Relaxed structures: P63/mmc MoTe2(0001) on P21/c NdSe2(100)

10 cells of MoTe2(0001) on 3 of NdSe2(100), with [5-4-10] along [011]; the film is strained by +0.3% and −3.5% in the plane and +1.4% along its normal. The learned potential PET-MAD placed the film on the substrate, for up to three pairs of terminations. DFT then relaxed up to 6 Å on each side of the interface, with the rest of the substrate held and the rest of the film rigid, and the same atoms of each slab alone.

The interface (40 Mo, 36 Nd, 72 Se and 80 Te atoms), relaxed in r2SCAN+rVV10:
228
Lattice="4.1841 8.4023 0 -8.3683 8.4023 0 0 0 67.2" pbc="T T F"
Se 1.005 3.106 7.62
Se -3.096 7.308 7.623
Se 1.088 7.308 7.623
Se -3.179 11.508 7.62
Se 1.005 11.508 7.62
Se -3.096 15.71 7.623
Nd -5.103 5.233 8.498
Nd -0.919 5.233 8.498
Nd -5.356 9.436 8.495
Nd -1.172 9.436 8.495
Nd 3.012 9.436 8.495
Nd -5.103 13.635 8.498
Se -2.854 5.15 10.834
Se 1.33 5.15 10.834
Se -7.606 9.35 10.834
Se -3.422 9.35 10.834
Se 0.762 9.35 10.834
Se -2.854 13.553 10.834
Se -1.328 3.174 10.866
Se -4.947 7.375 10.864
Se -0.763 7.375 10.864
Se 3.421 7.375 10.864
Se -5.512 11.577 10.866
Se -1.328 11.577 10.866
Nd 0.924 3.096 13.232
Nd -7.2 7.298 13.232
Nd -3.016 7.298 13.232
Nd 1.168 7.298 13.232
Nd -3.261 11.499 13.232
Nd 0.924 11.499 13.232
Se -1.018 5.215 14.025
Se -5.259 9.417 14.025
Se -1.074 9.417 14.025
Se 3.11 9.417 14.025
Se -5.202 13.618 14.025
Se -1.018 13.618 14.025
Se 1.018 3.115 16.264
Se -3.11 7.316 16.264
Se 1.075 7.316 16.264
Se -3.167 11.518 16.264
Se 1.018 11.518 16.264
Se -3.11 15.719 16.264
Nd -5.108 5.234 17.056
Nd -0.924 5.234 17.056
Nd -5.353 9.436 17.056
Nd -1.168 9.436 17.056
Nd 3.016 9.436 17.056
Nd -5.108 13.637 17.056
Se -1.335 3.186 19.406
Se -2.849 5.163 19.369
Se 1.335 5.163 19.369
Se -4.941 7.387 19.406
Se -0.757 7.387 19.406
Se 3.427 7.387 19.406
Se -7.611 9.364 19.369
Se -3.427 9.364 19.369
Se 0.757 9.364 19.369
Se -5.519 11.588 19.406
Se -1.335 11.588 19.406
Se -2.849 13.565 19.369
Nd 0.924 3.114 21.718
Nd -7.2 7.315 21.718
Nd -3.016 7.315 21.718
Nd 1.168 7.315 21.718
Nd -3.26 11.517 21.718
Nd 0.924 11.517 21.718
Se -5.202 5.233 22.511
Se -1.018 5.233 22.511
Se -5.259 9.434 22.511
Se -1.075 9.434 22.511
Se 3.11 9.434 22.511
Se -5.202 13.636 22.511
Se 1.018 3.133 24.75
Se -7.294 7.334 24.75
Se -3.11 7.334 24.75
Se 1.075 7.334 24.75
Se -3.167 11.535 24.75
Se 1.018 11.536 24.75
Nd -5.108 5.252 25.543
Nd -0.924 5.252 25.543
Nd -5.353 9.454 25.543
Nd -1.168 9.454 25.543
Nd 3.016 9.454 25.543
Nd -5.108 13.655 25.543
Se -3.4 9.39 27.849
Se -1.329 3.196 27.885
Se -2.869 5.184 27.853
Se 1.315 5.183 27.852
Se -4.953 7.393 27.88
Se -0.772 7.394 27.884
Se 3.411 7.395 27.884
Se -7.585 9.388 27.854
Se 0.781 9.391 27.852
Se -5.51 11.596 27.885
Se -1.328 11.598 27.883
Se -2.871 13.587 27.85
Nd 0.905 3.107 30.165
Nd -7.183 7.308 30.165
Nd -3.002 7.313 30.165
Nd 1.184 7.312 30.166
Nd -3.275 11.513 30.169
Nd 0.904 11.512 30.172
Se -0.98 5.238 31.042
Se -5.189 5.261 31.036
Se -5.256 9.426 31.04
Se -1.104 9.461 31.036
Se 3.07 9.467 31.036
Se -5.185 13.66 31.036
Te -1.183 3.012 34.505
Te 1.32 5.53 34.505
Te -2.038 6.385 34.51
Te -5.37 7.213 34.505
Te 3.851 8.034 34.498
Te 0.501 8.877 34.497
Te -2.869 9.732 34.508
Te -6.221 10.587 34.515
Te -0.335 12.232 34.499
Te -3.68 13.076 34.502
Mo 0.748 3.59 36.329
Mo -2.591 4.423 36.316
Mo -0.084 6.943 36.317
Mo -3.437 7.79 36.328
Mo -6.775 8.624 36.318
Mo 2.437 9.459 36.307
Mo -0.916 10.293 36.309
Mo -4.268 11.145 36.323
Mo -1.746 13.66 36.309
Mo -5.098 14.496 36.309
Te -1.191 3.003 38.131
Te 1.329 5.535 38.133
Te -2.024 6.369 38.132
Te -5.374 7.204 38.133
Te 3.837 8.042 38.124
Te 0.496 8.887 38.124
Te -2.855 9.733 38.134
Te -6.21 10.571 38.136
Te -0.346 12.242 38.124
Te -3.688 13.091 38.127
Te 0.749 3.593 41.644
Te -2.599 4.433 41.644
Te -0.088 6.954 41.644
Te -3.436 7.794 41.644
Te -6.783 8.634 41.644
Te 2.422 9.475 41.644
Te -0.925 10.315 41.644
Te -4.272 11.155 41.644
Te -1.762 13.676 41.644
Te -5.109 14.516 41.644
Mo -1.195 3.021 43.459
Mo 1.316 5.541 43.459
Mo -2.032 6.381 43.459
Mo -5.379 7.222 43.459
Mo 3.826 8.062 43.459
Mo 0.479 8.902 43.459
Mo -2.868 9.742 43.459
Mo -6.216 10.583 43.459
Mo -0.358 12.263 43.459
Mo -3.705 13.103 43.459
Te 0.748 3.593 45.275
Te -2.599 4.434 45.275
Te -0.089 6.954 45.275
Te -3.436 7.795 45.275
Te -6.783 8.635 45.275
Te 2.422 9.475 45.275
Te -0.926 10.315 45.275
Te -4.273 11.156 45.275
Te -1.762 13.676 45.275
Te -5.11 14.516 45.275
Te -1.193 3.02 48.861
Te 1.317 5.54 48.861
Te -2.03 6.381 48.861
Te -5.377 7.221 48.861
Te 3.828 8.061 48.861
Te 0.48 8.901 48.861
Te -2.867 9.742 48.861
Te -6.214 10.582 48.861
Te -0.356 12.262 48.861
Te -3.704 13.102 48.861
Mo 0.751 3.593 50.677
Mo -2.596 4.433 50.677
Mo -0.086 6.954 50.677
Mo -3.433 7.794 50.677
Mo -6.781 8.634 50.677
Mo 2.424 9.474 50.677
Mo -0.923 10.315 50.677
Mo -4.27 11.155 50.677
Mo -1.76 13.675 50.677
Mo -5.107 14.516 50.677
Te -1.193 3.019 52.493
Te 1.317 5.54 52.493
Te -2.03 6.38 52.493
Te -5.377 7.221 52.493
Te 3.828 8.061 52.493
Te 0.481 8.901 52.493
Te -2.867 9.741 52.493
Te -6.214 10.582 52.493
Te -0.356 12.262 52.493
Te -3.703 13.102 52.493
Te 0.741 3.608 55.993
Te -2.606 4.448 55.993
Te -0.095 6.969 55.993
Te -3.443 7.809 55.993
Te -6.79 8.649 55.993
Te 2.415 9.489 55.993
Te -0.932 10.329 55.993
Te -4.28 11.17 55.993
Te -1.769 13.691 55.993
Te -5.116 14.531 55.993
Mo -1.2 3.034 57.807
Mo 1.31 5.555 57.807
Mo -2.037 6.395 57.807
Mo -5.384 7.235 57.807
Mo 3.821 8.075 57.807
Mo 0.474 8.915 57.807
Mo -2.874 9.756 57.807
Mo -6.221 10.596 57.807
Mo -0.363 12.276 57.807
Mo -3.711 13.117 57.807
Te 0.741 3.608 59.616
Te -2.606 4.448 59.616
Te -0.096 6.968 59.616
Te -3.443 7.809 59.616
Te -6.791 8.649 59.616
Te 2.414 9.489 59.616
Te -0.933 10.329 59.616
Te -4.28 11.17 59.616
Te -1.77 13.69 59.616
Te -5.117 14.531 59.616

The strained slab of P63/mmc MoTe2(0001) alone (40 Mo and 80 Te atoms), relaxed in r2SCAN+rVV10:
120
Lattice="4.1841 8.4023 0 -8.3683 8.4023 0 0 0 38.4" pbc="T T F"
Te -1.182 3.009 6.652
Te 1.328 5.529 6.652
Te -2.019 6.369 6.652
Te -5.367 7.21 6.652
Te 3.838 8.05 6.652
Te 0.491 8.89 6.652
Te -2.856 9.73 6.652
Te -6.203 10.571 6.652
Te -0.346 12.251 6.652
Te -3.693 13.091 6.652
Mo 0.759 3.582 8.461
Mo -2.589 4.423 8.461
Mo -0.078 6.943 8.461
Mo -3.426 7.784 8.461
Mo -6.773 8.624 8.461
Mo 2.432 9.464 8.461
Mo -0.915 10.304 8.461
Mo -4.262 11.144 8.461
Mo -1.752 13.665 8.461
Mo -5.099 14.505 8.461
Te -1.183 3.008 10.275
Te 1.327 5.529 10.275
Te -2.02 6.369 10.275
Te -5.367 7.209 10.275
Te 3.838 8.049 10.275
Te 0.49 8.889 10.275
Te -2.857 9.73 10.275
Te -6.204 10.57 10.275
Te -0.347 12.25 10.275
Te -3.694 13.091 10.275
Te 0.749 3.599 13.776
Te -2.599 4.439 13.776
Te -0.088 6.96 13.776
Te -3.435 7.8 13.776
Te -6.783 8.641 13.776
Te 2.422 9.481 13.776
Te -0.925 10.321 13.776
Te -4.272 11.161 13.776
Te -1.762 13.682 13.776
Te -5.109 14.522 13.776
Mo -1.195 3.027 15.591
Mo 1.316 5.548 15.591
Mo -2.031 6.388 15.591
Mo -5.379 7.228 15.591
Mo 3.826 8.068 15.591
Mo 0.479 8.909 15.591
Mo -2.868 9.749 15.591
Mo -6.215 10.589 15.591
Mo -0.358 12.269 15.591
Mo -3.705 13.11 15.591
Te 0.748 3.6 17.407
Te -2.599 4.44 17.407
Te -0.088 6.961 17.407
Te -3.436 7.801 17.407
Te -6.783 8.641 17.407
Te 2.422 9.481 17.407
Te -0.925 10.322 17.407
Te -4.273 11.162 17.407
Te -1.762 13.683 17.407
Te -5.109 14.523 17.407
Te -1.193 3.026 20.994
Te 1.317 5.547 20.994
Te -2.03 6.387 20.994
Te -5.377 7.227 20.994
Te 3.828 8.067 20.994
Te 0.481 8.908 20.994
Te -2.867 9.748 20.994
Te -6.214 10.588 20.994
Te -0.356 12.269 20.994
Te -3.703 13.109 20.994
Mo 0.751 3.599 22.809
Mo -2.596 4.439 22.809
Mo -0.086 6.96 22.809
Mo -3.433 7.8 22.809
Mo -6.78 8.64 22.809
Mo 2.425 9.481 22.809
Mo -0.923 10.321 22.809
Mo -4.27 11.161 22.809
Mo -1.759 13.682 22.809
Mo -5.107 14.522 22.809
Te -1.193 3.026 24.625
Te 1.318 5.546 24.625
Te -2.03 6.387 24.625
Te -5.377 7.227 24.625
Te 3.828 8.067 24.625
Te 0.481 8.908 24.625
Te -2.866 9.748 24.625
Te -6.214 10.588 24.625
Te -0.356 12.268 24.625
Te -3.703 13.109 24.625
Te 0.741 3.614 28.125
Te -2.606 4.454 28.125
Te -0.095 6.975 28.125
Te -3.443 7.815 28.125
Te -6.79 8.655 28.125
Te 2.415 9.496 28.125
Te -0.932 10.336 28.125
Te -4.279 11.176 28.125
Te -1.769 13.697 28.125
Te -5.116 14.537 28.125
Mo -1.2 3.04 29.939
Mo 1.311 5.561 29.939
Mo -2.037 6.401 29.939
Mo -5.384 7.241 29.939
Mo 3.821 8.082 29.939
Mo 0.474 8.922 29.939
Mo -2.873 9.762 29.939
Mo -6.221 10.602 29.939
Mo -0.363 12.283 29.939
Mo -3.71 13.123 29.939
Te 0.741 3.614 31.748
Te -2.606 4.454 31.748
Te -0.096 6.975 31.748
Te -3.443 7.815 31.748
Te -6.79 8.655 31.748
Te 2.415 9.495 31.748
Te -0.933 10.336 31.748
Te -4.28 11.176 31.748
Te -1.769 13.697 31.748
Te -5.117 14.537 31.748
